Relaxed structures: ScInTe3

In ScInTe3, every In atom was replaced by Al, Ga or Sb. Each began in the structure of ScInTe3, and the atoms and the lattice relaxed within its symmetry.

ScInTe3 (P3m1), unstable to distortion according to a learned potential, relaxed in PBE+D3(BJ) (our DFT code):
{"group": "P3m1", "cell": {"a": 4.294, "c": 10.504}, "sites": [["In", "1c", "2/3", "1/3", 0.1694], ["Sc", "1b", "1/3", "2/3", 0.6022], ["Te", "1a", 0, 0, 0.0257], ["Te", "1b", "1/3", "2/3", 0.3446], ["Te", "1c", "2/3", "1/3", 0.7257]]}

ScInTe3 (P3m1), unstable to distortion according to a learned potential, relaxed in LDA (CP2K):
{"group": "P3m1", "cell": {"a": 4.257, "c": 10.459}, "sites": [["In", "1c", "2/3", "1/3", 0.1714], ["Sc", "1b", "1/3", "2/3", 0.6009], ["Te", "1a", 0, 0, 0.0287], ["Te", "1b", "1/3", "2/3", 0.3443], ["Te", "1c", "2/3", "1/3", 0.7223]]}

ScAlTe3 (P3m1), unstable to distortion according to a learned potential, relaxed in PBE+D3(BJ) (our DFT code):
{"group": "P3m1", "cell": {"a": 4.085, "c": 10.442}, "sites": [["Al", "1c", "2/3", "1/3", 0.171], ["Sc", "1b", "1/3", "2/3", 0.5936], ["Te", "1a", 0, 0, 0.037], ["Te", "1b", "1/3", "2/3", 0.3318], ["Te", "1c", "2/3", "1/3", 0.7341]]}

ScAlTe3 (P3m1), unstable to distortion according to a learned potential, relaxed in LDA (CP2K):
{"group": "P3m1", "cell": {"a": 4.072, "c": 10.405}, "sites": [["Al", "1c", "2/3", "1/3", 0.1725], ["Sc", "1b", "1/3", "2/3", 0.5933], ["Te", "1a", 0, 0, 0.0391], ["Te", "1b", "1/3", "2/3", 0.3328], ["Te", "1c", "2/3", "1/3", 0.73]]}

ScGaTe3 (P3m1), unstable to distortion according to a learned potential, relaxed in PBE+D3(BJ) (our DFT code):
{"group": "P3m1", "cell": {"a": 4.101, "c": 10.502}, "sites": [["Ga", "1c", "2/3", "1/3", 0.1682], ["Sc", "1b", "1/3", "2/3", 0.5952], ["Te", "1a", 0, 0, 0.0339], ["Te", "1b", "1/3", "2/3", 0.3361], ["Te", "1c", "2/3", "1/3", 0.7341]]}

ScGaTe3 (P3m1), unstable to distortion according to a learned potential, relaxed in LDA (CP2K):
{"group": "P3m1", "cell": {"a": 4.07, "c": 10.479}, "sites": [["Ga", "1c", "2/3", "1/3", 0.1701], ["Sc", "1b", "1/3", "2/3", 0.5943], ["Te", "1a", 0, 0, 0.0364], ["Te", "1b", "1/3", "2/3", 0.3365], ["Te", "1c", "2/3", "1/3", 0.7303]]}

ScSbTe3 (P3m1), unstable to distortion according to a learned potential, relaxed in PBE+D3(BJ) (our DFT code):
{"group": "P3m1", "cell": {"a": 4.28, "c": 10.738}, "sites": [["Sb", "1c", "2/3", "1/3", 0.1744], ["Sc", "1b", "1/3", "2/3", 0.6002], ["Te", "1a", 0, 0, 0.0172], ["Te", "1b", "1/3", "2/3", 0.3501], ["Te", "1c", "2/3", "1/3", 0.7258]]}

ScSbTe3 (P3m1), unstable to distortion according to a learned potential, relaxed in LDA (CP2K):
{"group": "P3m1", "cell": {"a": 4.268, "c": 10.673}, "sites": [["Sb", "1c", "2/3", "1/3", 0.1758], ["Sc", "1b", "1/3", "2/3", 0.6001], ["Te", "1a", 0, 0, 0.0189], ["Te", "1b", "1/3", "2/3", 0.3504], ["Te", "1c", "2/3", "1/3", 0.7223]]}

ScGaTe3 (P3m1), held on the lattice of ScInTe3, relaxed in r2SCAN+D3(BJ) (our DFT code):
{"group": "P3m1", "cell": {"a": 4.334, "c": 10.654}, "sites": [["Ga", "1c", "2/3", "1/3", 0.1737], ["Sc", "1b", "1/3", "2/3", 0.5928], ["Te", "1a", 0, 0, 0.0516], ["Te", "1b", "1/3", "2/3", 0.3375], ["Te", "1c", "2/3", "1/3", 0.7119]]}

ScGaTe3 (P3m1), held on the lattice of ScInTe3, relaxed in PBE+D3(BJ) (our DFT code):
{"group": "P3m1", "cell": {"a": 4.296, "c": 10.498}, "sites": [["Ga", "1c", "2/3", "1/3", 0.1703], ["Sc", "1b", "1/3", "2/3", 0.5962], ["Te", "1a", 0, 0, 0.0429], ["Te", "1b", "1/3", "2/3", 0.3368], ["Te", "1c", "2/3", "1/3", 0.7214]]}

ScGaTe3 (P3m1), held on the lattice of ScInTe3, relaxed in LDA (CP2K):
{"group": "P3m1", "cell": {"a": 4.258, "c": 10.453}, "sites": [["Ga", "1c", "2/3", "1/3", 0.1721], ["Sc", "1b", "1/3", "2/3", 0.5953], ["Te", "1a", 0, 0, 0.0449], ["Te", "1b", "1/3", "2/3", 0.3373], ["Te", "1c", "2/3", "1/3", 0.718]]}
